Relaxed point defects in CdInAsS (Pmn21)

Each is one defect in a periodic cell, named by the atoms that it adds and removes. Nearby atoms may have rearranged, and its site needn't be the most stable one. Unless it was free, the lattice is the bulk crystal's, which may come from another functional.

In in place of one S atom (As12Cd12In13S11, charge +5), relaxed in r2SCAN:
48
Lattice="0 8.4563 -5.9959 0 8.4563 5.9959 12.7538 0 0" pbc="T T T"
S 2.125 9.454 -4.402
S 6.371 9.531 -4.392
S 10.611 9.47 -4.394
In 6.368 11.703 -3.144
In 2.317 11.491 -2.976
In 10.419 11.51 -2.969
Cd 2.15 7.41 -2.842
Cd 10.613 7.426 -2.839
Cd 6.376 7.506 -2.845
As 12.751 3.079 -1.649
As 12.744 11.572 -1.56
As 4.368 11.602 -1.49
As 8.364 11.61 -1.486
As 4.303 3.137 -1.431
As 8.459 3.147 -1.443
S 0.006 7.525 -1.426
S 4.246 7.503 -1.378
S 8.511 7.512 -1.382
In 0.001 5.293 -0.306
In 4.452 5.36 -0.124
In 8.309 5.368 -0.139
In 4.326 13.745 -0.055
In 8.442 13.756 -0.057
Cd 4.342 9.57 0.121
Cd 8.4 9.577 0.118
Cd 4.269 1.089 0.165
Cd 8.472 1.106 0.167
Cd 0.014 9.384 0.276
Cd 12.741 1.527 0.386
In 0.002 13.351 0.445
As 2.102 5.253 1.411
As 10.659 5.268 1.422
S 10.585 9.605 1.537
As 2.241 13.851 1.511
As 6.381 13.931 1.513
As 10.522 13.869 1.51
As 6.387 5.518 1.582
S 2.173 9.597 1.563
S 6.375 9.58 1.678
Cd 2.705 7.465 2.736
Cd 10.061 7.487 2.736
In 6.372 11.771 2.941
In 0.005 5.396 3.039
In 2.246 11.706 3.014
In 10.514 11.707 2.994
Cd 6.388 7.567 3.231
S 4.265 7.472 4.646
S 8.509 7.486 4.649

In in place of one S atom (As12Cd12In13S11, charge -1), relaxed in r2SCAN:
48
Lattice="0 8.4563 -5.9959 0 8.4563 5.9959 12.7538 0 0" pbc="T T T"
S 2.1 9.508 -4.44
S 6.35 9.501 -4.356
S 10.592 9.488 -4.416
In 2.111 11.671 -3.071
In 6.384 11.695 -3.055
In 10.637 11.659 -3.069
Cd 2.104 7.349 -2.987
Cd 10.667 7.329 -2.974
Cd 6.38 7.366 -2.89
As 4.219 3.073 -1.554
As 12.752 3.29 -1.576
As 12.75 11.269 -1.594
As 4.253 11.596 -1.57
As 8.507 11.594 -1.551
As 8.499 3.072 -1.513
S 0.009 7.442 -1.453
S 4.22 7.402 -1.459
S 8.543 7.402 -1.454
In 12.684 13.536 -0.365
In 4.215 5.234 -0.09
In 8.566 5.252 -0.07
In 0.02 5.364 -0.017
Cd 4.27 9.527 0.017
Cd 8.536 9.519 0.034
In 4.23 13.7 -0.013
In 8.491 13.687 0.025
Cd 4.239 1.063 0.122
Cd 8.458 1.058 0.147
Cd 12.699 1.342 0.091
Cd 0 9.393 0.218
As 2.015 13.784 1.347
As 6.388 5.329 1.368
As 10.689 13.724 1.412
As 2.159 5.435 1.506
As 10.637 5.434 1.522
S 6.396 9.49 1.523
As 6.35 13.754 1.511
S 10.582 9.448 1.609
S 2.203 9.508 1.55
In 10.597 11.627 2.946
In 2.124 11.684 2.89
Cd 6.406 7.364 2.97
In 6.37 11.604 2.976
Cd 2.447 7.481 3.237
Cd 10.387 7.43 3.331
In 0.087 7.554 4.483
S 4.519 7.409 4.672
S 8.282 7.403 4.695

In in place of one S atom (As12Cd12In13S11, charge -3), loosely relaxed in r2SCAN:
48
Lattice="0 8.4563 -5.9959 0 8.4563 5.9959 12.7538 0 0" pbc="T T T"
Cd 0.032 9.009 -5.322
S 6.38 9.51 -4.364
S 2.297 9.531 -4.185
S 10.489 9.534 -4.206
In 6.386 11.72 -3.062
In 2.078 11.777 -3
In 10.687 11.774 -3.011
Cd 2.168 7.292 -2.87
Cd 10.583 7.322 -2.858
Cd 6.373 7.37 -2.912
As 4.215 3.026 -1.583
As 8.507 3.018 -1.594
As 4.271 11.675 -1.563
As 8.499 11.68 -1.56
S 0.003 7.516 -1.46
As 12.738 2.684 -1.424
S 4.295 7.376 -1.4
S 8.452 7.391 -1.401
As 0.002 11.766 -1.427
In 12.745 5.158 -0.337
In 12.732 14.25 -0.236
In 4.213 5.167 -0.086
In 8.528 5.165 -0.112
Cd 4.309 9.574 -0.041
Cd 8.444 9.585 -0.025
Cd 12.748 9.595 0.027
Cd 4.244 1.042 0.119
Cd 8.523 1.054 0.132
In 4.208 13.718 0.061
In 8.553 13.733 0.057
As 10.65 5.352 1.335
As 6.379 5.336 1.363
As 2.082 5.355 1.352
S 2.232 9.51 1.389
S 10.522 9.507 1.403
S 6.37 9.44 1.531
As 2.029 13.729 1.491
As 10.714 13.744 1.516
As 6.381 13.757 1.51
In 2.019 11.528 2.933
In 10.708 11.532 2.935
In 6.359 11.572 2.947
Cd 2.31 7.372 3.048
Cd 6.392 7.33 3.065
Cd 10.478 7.35 3.054
In 0.015 8.09 4.157
S 4.383 7.382 4.638
S 8.392 7.406 4.643

In in place of one S atom (As12Cd12In13S11, charge +4, atomic moments summing to 0.5 μB), relaxed in r2SCAN:
48
Lattice="0 8.4563 -5.9959 0 8.4563 5.9959 12.7538 0 0" pbc="T T T"
S 2.134 9.464 -4.396
S 6.374 9.521 -4.387
S 10.608 9.475 -4.388
In 6.368 11.696 -3.12
In 2.262 11.544 -2.99
In 10.473 11.556 -2.979
Cd 2.142 7.409 -2.844
Cd 10.62 7.42 -2.84
Cd 6.374 7.476 -2.846
As 12.752 3.092 -1.625
As 12.745 11.548 -1.581
As 4.294 3.134 -1.465
As 8.473 3.141 -1.465
As 4.335 11.591 -1.504
As 8.396 11.594 -1.499
S 0.005 7.481 -1.419
S 4.244 7.478 -1.381
S 8.513 7.483 -1.384
In 0.001 5.283 -0.224
In 4.382 5.332 -0.093
In 8.378 5.34 -0.098
In 4.314 13.73 -0.056
In 8.448 13.739 -0.059
Cd 4.324 9.559 0.11
Cd 8.424 9.561 0.11
Cd 4.272 1.1 0.154
Cd 8.475 1.106 0.157
Cd 0.018 9.457 0.177
In 0.001 13.378 0.346
Cd 12.744 1.501 0.384
As 2.098 5.258 1.429
As 10.665 5.269 1.44
As 6.383 5.479 1.548
S 10.609 9.59 1.536
As 2.217 13.85 1.496
As 6.38 13.905 1.504
As 10.54 13.865 1.494
S 2.157 9.58 1.559
S 6.377 9.559 1.654
Cd 2.665 7.462 2.768
Cd 10.095 7.483 2.76
In 6.379 11.745 2.939
In 2.22 11.698 2.993
In 10.539 11.698 2.978
Cd 6.38 7.523 3.194
In 0.004 5.749 3.288
S 4.272 7.466 4.647
S 8.493 7.476 4.642

In in place of one S atom (As12Cd12In13S11, charge -2, atomic moments summing to 0.5 μB), loosely relaxed in r2SCAN:
48
Lattice="0 8.4563 -5.9959 0 8.4563 5.9959 12.7538 0 0" pbc="T T T"
Cd 12.658 9.084 -5.387
S 6.372 9.503 -4.379
S 2.208 9.486 -4.249
S 10.462 9.557 -4.161
In 6.373 11.711 -3.084
In 2.084 11.712 -3.007
In 10.681 11.792 -2.953
Cd 10.599 7.316 -2.852
Cd 6.381 7.37 -2.915
Cd 2.174 7.314 -2.839
As 4.248 2.996 -1.583
As 8.531 3.039 -1.59
As 4.271 11.626 -1.565
As 8.472 11.69 -1.562
As 12.736 2.755 -1.442
S 0.009 7.441 -1.422
S 4.308 7.382 -1.396
S 8.465 7.386 -1.405
As 0.027 11.799 -1.412
In 0.004 5.148 -0.198
In 4.254 5.156 -0.128
In 8.521 5.18 -0.104
Cd 8.412 9.583 -0.054
In 0.15 14.256 -0.125
Cd 0.024 9.591 0.009
Cd 4.318 9.555 0
In 4.251 13.691 0.032
In 8.572 13.746 0.043
Cd 4.231 1.017 0.127
Cd 8.519 1.069 0.131
As 2.145 5.287 1.348
S 10.521 9.58 1.347
As 6.378 5.344 1.372
As 10.631 5.364 1.383
S 2.222 9.474 1.421
S 6.386 9.441 1.549
As 6.407 13.764 1.498
As 10.755 13.782 1.475
As 2.136 13.717 1.558
Cd 10.339 7.487 2.923
In 2.057 11.499 2.949
In 6.386 11.582 2.939
In 10.706 11.582 2.913
Cd 2.251 7.297 3.025
Cd 6.35 7.335 3.075
In 12.675 8.026 4.114
S 4.319 7.365 4.622
S 8.385 7.423 4.627

In in place of one As atom (As11Cd12In13S12, charge -2), loosely relaxed in r2SCAN:
48
Lattice="0 8.4563 -5.9959 0 8.4563 5.9959 12.7538 0 0" pbc="T T T"
S 2.193 9.441 -4.521
S 10.555 9.428 -4.533
S 6.376 9.528 -4.444
In 2.062 11.638 -3.137
In 10.681 11.61 -3.134
Cd 6.386 7.417 -2.964
In 6.369 11.678 -3.009
Cd 10.625 7.446 -2.872
Cd 2.141 7.461 -2.861
As 4.254 3.127 -1.559
As 8.498 3.133 -1.56
As 4.218 11.576 -1.594
As 8.521 11.578 -1.595
As 12.752 3.095 -1.549
In 12.75 11.362 -1.454
S 0.003 7.403 -1.405
S 4.306 7.488 -1.433
S 8.466 7.482 -1.432
In 0.005 5.257 -0.084
In 4.272 5.304 -0.109
In 8.502 5.303 -0.1
In 0.021 13.701 -0.112
Cd 4.287 1.042 0.024
Cd 8.458 1.046 0.015
In 4.221 13.673 -0.038
In 8.546 13.672 -0.039
Cd 0.001 1.066 0.107
Cd 4.235 9.583 0.091
Cd 8.506 9.581 0.088
Cd 12.735 9.419 0.314
As 6.383 5.335 1.417
As 2.167 5.367 1.385
As 10.604 5.356 1.398
As 6.384 13.806 1.43
As 2.122 13.882 1.505
As 10.653 13.871 1.49
S 6.371 9.505 1.582
S 2.219 9.448 1.7
S 10.517 9.436 1.71
In 2.118 11.687 2.923
In 6.376 11.672 2.932
In 10.634 11.684 2.919
Cd 6.376 7.367 3.043
Cd 2.134 7.321 3.125
Cd 10.624 7.31 3.138
S 4.29 7.372 4.567
S 8.463 7.368 4.567
S 0.006 7.479 4.568

In in place of one As atom (As11Cd12In13S12, charge -1, atomic moments summing to 0.6 μB), loosely relaxed in r2SCAN:
48
Lattice="0 8.4563 -5.9959 0 8.4563 5.9959 12.7538 0 0" pbc="T T T"
S 2.189 9.367 -4.566
S 10.565 9.479 -4.5
S 6.369 9.514 -4.429
In 2.15 11.485 -3.181
In 10.69 11.72 -3.199
In 6.402 11.667 -3.025
Cd 2.15 7.413 -2.869
Cd 6.348 7.401 -2.949
Cd 10.597 7.497 -2.844
As 4.259 3.132 -1.555
As 8.483 3.114 -1.557
As 12.747 3.099 -1.55
As 4.248 11.551 -1.582
As 8.564 11.595 -1.599
In 0.013 11.44 -1.486
S 0.01 7.447 -1.409
S 4.273 7.445 -1.401
S 8.433 7.492 -1.431
In 4.243 5.271 -0.054
In 8.462 5.3 -0.127
In 12.746 5.267 -0.09
In 4.212 13.679 -0.059
In 8.522 13.702 -0.06
Cd 4.316 1.04 0.004
Cd 8.46 1.049 0.049
In 12.674 13.71 0.012
Cd 12.725 1.046 0.08
Cd 4.269 9.551 0.095
Cd 8.517 9.587 0.08
Cd 0.112 9.404 0.308
As 10.575 5.434 1.347
As 2.113 5.3 1.449
As 6.376 5.339 1.434
As 6.364 13.81 1.417
As 2.113 13.847 1.486
As 10.571 13.9 1.55
S 6.398 9.508 1.578
S 10.608 9.493 1.623
S 2.253 9.429 1.719
In 2.124 11.678 2.939
In 6.374 11.678 2.921
In 10.62 11.687 2.935
Cd 6.394 7.382 3.047
Cd 10.625 7.373 3.103
Cd 2.125 7.293 3.155
S 4.294 7.371 4.554
S 8.488 7.401 4.557
S 12.735 7.419 4.582

In in place of one Cd atom (As12Cd11In13S12, charge +1), relaxed in r2SCAN:
48
Lattice="0 8.4563 -5.9959 0 8.4563 5.9959 12.7538 0 0" pbc="T T T"
S 2.054 9.489 -4.458
S 10.691 9.492 -4.458
S 6.373 9.486 -4.418
In 2.119 11.678 -3.05
In 6.371 11.663 -3.081
In 10.62 11.681 -3.048
Cd 2.11 7.364 -2.895
Cd 6.377 7.389 -2.911
Cd 10.644 7.371 -2.898
As 12.751 3.144 -1.564
As 4.251 11.535 -1.558
As 8.489 11.537 -1.557
As 4.259 3.101 -1.526
As 8.485 3.102 -1.527
As 12.747 11.56 -1.548
S 0.001 7.419 -1.416
S 4.243 7.427 -1.441
S 8.512 7.429 -1.441
In 4.263 5.275 -0.072
In 8.496 5.276 -0.073
In 4.264 13.69 -0.074
In 8.496 13.692 -0.073
In 12.75 1.101 0.044
In 0.003 5.29 -0.008
In 0.001 13.686 -0.029
Cd 4.262 1.044 0.086
Cd 8.483 1.048 0.087
Cd 4.255 9.501 0.096
Cd 8.491 9.502 0.097
Cd 12.751 9.518 0.099
As 6.378 5.371 1.447
As 6.378 13.801 1.448
As 2.142 5.365 1.458
As 10.615 5.367 1.457
As 2.136 13.797 1.452
As 10.62 13.799 1.454
S 2.12 9.483 1.58
S 6.373 9.484 1.582
S 10.626 9.486 1.579
In 2.173 11.635 2.927
In 6.372 11.647 2.93
In 10.574 11.636 2.929
Cd 2.148 7.401 3.099
Cd 6.375 7.398 3.1
Cd 10.596 7.406 3.095
S 4.251 7.41 4.586
S 8.5 7.413 4.588
S 12.753 7.463 4.612

S in place of one As atom (As23Cd24In24S25, charge +1), relaxed in r2SCAN:
96
Lattice="0 8.4563 -11.9917 0 -8.4563 -11.9917 -12.7538 8.4563 0" pbc="T T T"
S -2.09 1.056 -22.36
In -6.363 3.201 -21.055
In -2.165 3.223 -21.059
Cd -10.613 7.379 -20.886
As -8.483 3.107 -19.532
As -4.237 3.103 -19.505
S 0.001 -0.993 -19.418
S -8.497 7.425 -19.401
In -12.753 5.275 -18.046
In -8.499 5.26 -18.047
In -4.275 5.277 -18.046
Cd -4.266 1.045 -17.879
Cd -0.002 1.068 -17.914
Cd -8.492 9.501 -17.877
As -2.125 -3.094 -16.541
As -2.141 5.333 -16.542
As -10.627 5.364 -16.541
As -6.383 5.36 -16.519
S -6.378 1.033 -16.392
S -2.106 1.061 -16.441
S -10.652 9.518 -16.44
S -6.379 9.488 -16.392
In -10.63 3.207 -15.059
In -6.385 3.199 -15.042
In -2.128 3.195 -15.031
In -10.628 11.653 -15.031
Cd -6.376 -1.057 -14.87
Cd -2.118 -1.046 -14.909
Cd -10.635 7.411 -14.908
Cd -6.378 7.4 -14.87
Cd -2.117 7.399 -14.901
As -0.001 -5.351 -13.547
As -8.516 3.102 -13.531
As -4.258 3.102 -13.534
As -0.001 3.108 -13.53
As -8.497 11.558 -13.534
S -8.519 -1.031 -13.403
S -4.232 -1.03 -13.402
S 0 -1.021 -13.411
S -8.522 7.425 -13.401
S -4.234 7.427 -13.403
S 0.001 7.423 -13.409
In -0.001 -3.195 -12.079
In -4.257 5.259 -12.05
In -8.497 13.714 -12.05
In -4.244 -3.199 -12.049
In -8.51 5.255 -12.048
In -0.001 5.264 -12.044
Cd 0 -7.388 -11.911
Cd -8.528 1.065 -11.885
Cd -4.26 1.064 -11.887
Cd -0.001 1.066 -11.886
Cd -8.496 9.52 -11.888
Cd -4.227 9.522 -11.884
As -6.367 -3.096 -10.539
As -2.1 -3.084 -10.526
As -10.655 5.371 -10.526
As -6.387 5.359 -10.538
As -2.131 5.354 -10.54
As -10.624 13.808 -10.54
S -6.396 1.035 -10.413
S -2.129 1.04 -10.406
S -10.665 1.055 -10.368
S -10.626 9.495 -10.406
S -6.36 9.492 -10.413
In -10.593 3.222 -9.068
In -6.395 3.199 -9.063
In -2.139 3.204 -9.048
In -10.62 11.658 -9.047
Cd -6.376 -1.055 -8.898
Cd -2.139 -1.038 -8.887
Cd -10.613 7.416 -8.886
Cd -6.375 7.401 -8.898
Cd -2.139 7.381 -8.894
S -0.002 -5.285 -7.557
As -8.52 3.102 -7.513
As -4.273 3.107 -7.54
As -0.002 3.118 -7.545
S 0.001 -1.053 -7.415
S -4.256 -1.023 -7.406
S -8.495 7.433 -7.406
S -4.255 7.425 -7.409
In -8.478 5.276 -6.056
In -4.254 5.259 -6.053
In 0 -3.153 -6.002
Cd -4.258 1.072 -5.891
Cd -0.002 1.072 -5.903
Cd -8.5 9.528 -5.891
As -10.612 5.334 -4.55
As -6.37 5.359 -4.527
S -2.125 1.036 -4.42
S -10.632 9.493 -4.42
In -2.126 3.205 -3.067
In -6.37 3.198 -3.05
Cd -10.635 7.4 -2.909
As -4.239 3.103 -1.539

As in place of one S atom (As25Cd24In24S23, charge -1), relaxed in r2SCAN:
96
Lattice="0 8.4563 -11.9917 0 -8.4563 -11.9917 -12.7538 8.4563 0" pbc="T T T"
S -2.126 1.048 -22.402
In -6.377 3.212 -21.033
In -2.111 3.226 -21.046
Cd -10.639 7.406 -20.893
As -8.507 3.111 -19.528
As -4.245 3.124 -19.532
As -0.001 3.104 -19.518
S -12.753 7.445 -19.398
S -8.526 7.434 -19.395
In -12.751 5.275 -18.057
In -8.508 5.265 -18.041
In -4.232 5.279 -18.039
Cd -4.242 1.082 -17.893
Cd 0 1.077 -17.885
Cd -8.511 9.539 -17.893
As -2.119 -3.091 -16.526
As -2.109 5.338 -16.528
As -10.632 5.367 -16.525
As -6.375 5.363 -16.543
S -6.369 1.039 -16.41
S -2.126 1.038 -16.394
S -10.628 9.496 -16.393
S -6.384 9.496 -16.41
In -6.374 3.209 -15.063
In -10.625 3.221 -15.026
In -2.128 3.208 -15.039
In -10.626 11.667 -15.039
Cd -6.382 -1.057 -14.895
Cd -2.128 -1.054 -14.881
Cd -10.624 7.403 -14.88
Cd -6.37 7.399 -14.895
Cd -2.127 7.387 -14.903
As 0 -5.326 -13.519
As -8.486 3.11 -13.539
As -4.261 3.112 -13.539
As 0 3.105 -13.527
As -8.492 11.569 -13.539
S -8.5 -1.028 -13.398
S -4.263 -1.027 -13.404
S 0.001 -1.019 -13.399
S -8.489 7.428 -13.404
S -4.251 7.429 -13.399
S -12.752 15.888 -13.408
In -4.259 -3.202 -12.053
In -8.492 5.253 -12.051
In 0.001 5.266 -12.051
In 0.001 -3.179 -12.02
In -4.243 5.26 -12.046
In -8.508 13.716 -12.044
Cd -0.001 -7.384 -11.897
Cd -8.507 1.074 -11.894
Cd -4.278 1.078 -11.901
Cd -0.002 1.072 -11.873
Cd -8.478 9.534 -11.902
Cd -4.248 9.531 -11.895
As -6.385 -3.095 -10.536
As -2.149 -3.079 -10.544
As -10.603 5.376 -10.543
As -6.366 5.362 -10.535
As -2.12 5.356 -10.53
As -10.633 13.812 -10.53
S -10.629 1.046 -10.411
S -6.392 1.043 -10.398
S -2.162 1.066 -10.443
S -10.594 9.523 -10.445
S -6.363 9.499 -10.399
In -10.645 3.224 -9.055
In -6.378 3.212 -9.041
In -2.111 3.195 -9.041
In -10.645 11.65 -9.042
Cd -6.403 -1.059 -8.89
Cd -2.129 -1.026 -8.881
Cd -10.626 7.43 -8.883
Cd -6.348 7.399 -8.89
Cd -2.113 7.407 -8.901
As -8.511 3.124 -7.541
As -4.248 3.111 -7.535
As 0 3.109 -7.507
S -4.301 -1.024 -7.411
As 0.001 -0.945 -7.446
S -8.452 7.433 -7.413
S -4.226 7.434 -7.403
In 0 -3.129 -6.112
In -8.521 5.28 -6.049
In -4.244 5.265 -6.048
Cd -4.243 1.062 -5.896
Cd -8.509 9.518 -5.897
Cd -12.748 9.5 -5.836
As -6.378 5.364 -4.552
As -10.643 5.339 -4.538
S -2.154 1.063 -4.368
S -10.596 9.521 -4.365
In -6.381 3.211 -3.072
In -2.128 3.218 -3.037
Cd -10.622 7.387 -2.911
As -4.267 3.111 -1.55

One Cd vacancy (As24Cd23In24S24, charge -2), relaxed in r2SCAN:
95
Lattice="0 8.4563 -11.9917 0 -8.4563 -11.9917 -12.7538 8.4563 0" pbc="T T T"
S -2.106 1.048 -22.48
In -2.125 3.115 -21.124
In -6.375 3.198 -21.059
Cd -10.62 7.478 -20.968
As -8.514 3.106 -19.561
As -4.24 3.112 -19.558
As -0.001 3.102 -19.575
S -12.752 7.426 -19.444
S -8.506 7.414 -19.416
In -12.752 5.279 -18.075
In -8.522 5.251 -18.055
In -4.24 5.255 -18.064
Cd -4.254 1.068 -17.922
Cd -0.002 1.068 -17.934
Cd -8.503 9.525 -17.921
As -6.379 5.351 -16.56
As -2.11 -3.141 -16.536
As -10.641 5.314 -16.534
As -2.119 5.374 -16.546
S -6.38 1.037 -16.425
S -2.127 1.029 -16.424
S -10.63 9.486 -16.424
S -6.375 9.493 -16.426
In -6.4 3.205 -15.056
In -2.116 3.207 -15.073
In -10.64 11.664 -15.073
In -10.769 3.18 -14.979
Cd -6.38 -1.066 -14.909
Cd -2.112 -1.08 -14.918
Cd -10.642 7.376 -14.918
Cd -6.372 7.391 -14.908
Cd -2.038 7.413 -14.86
As -8.532 3.092 -13.57
As -4.251 3.115 -13.562
As -8.504 11.57 -13.564
As 0 3.128 -13.541
As -0.002 -5.684 -13.353
S 0 -1.074 -13.415
S -8.505 -1.026 -13.437
S -4.245 -1.035 -13.428
S -8.509 7.42 -13.429
S -4.247 7.432 -13.436
In -0.001 -3.355 -12.161
In -4.229 -3.219 -12.068
In -8.524 5.235 -12.068
In -4.239 5.275 -12.067
In 0.001 5.375 -12.146
In -8.515 13.729 -12.068
Cd 0 1.049 -11.941
Cd -8.554 1.068 -11.876
Cd -4.246 1.071 -11.922
Cd -8.51 9.525 -11.924
Cd -4.207 9.529 -11.88
As -6.373 -3.107 -10.566
As -2.096 -3.135 -10.572
As -10.658 5.316 -10.572
As -6.382 5.349 -10.566
As -2.107 5.374 -10.568
As -10.645 13.824 -10.567
S -10.648 1.038 -10.48
S -6.364 1.035 -10.431
S -2.118 1.03 -10.433
S -10.636 9.482 -10.432
S -6.393 9.492 -10.432
In -10.631 3.108 -9.134
In -6.382 3.198 -9.067
In -2.114 3.217 -9.096
In -10.641 11.67 -9.095
Cd -2.126 7.492 -8.984
Cd -6.383 -1.065 -8.919
Cd -2.117 -1.094 -8.943
Cd -10.634 7.357 -8.944
Cd -6.368 7.392 -8.92
As -8.516 3.111 -7.567
As -4.24 3.107 -7.57
As -0.001 3.105 -7.56
S -4.245 -1.032 -7.437
S 0.001 -1.034 -7.435
S -8.506 7.425 -7.438
S -4.245 7.416 -7.428
In -12.752 5.24 -6.084
In -8.512 5.257 -6.074
In -4.228 5.253 -6.068
Cd -4.235 1.069 -5.918
Cd -0.002 1.06 -5.91
Cd -8.521 9.524 -5.916
As -10.632 5.375 -4.554
As -6.372 5.353 -4.572
S -2.128 1.036 -4.433
S -10.629 9.492 -4.433
In -6.356 3.206 -3.067
In -1.988 3.181 -2.989
Cd -10.714 7.413 -2.867
As -4.223 3.096 -1.581
S 0.001 -0.924 -1.381
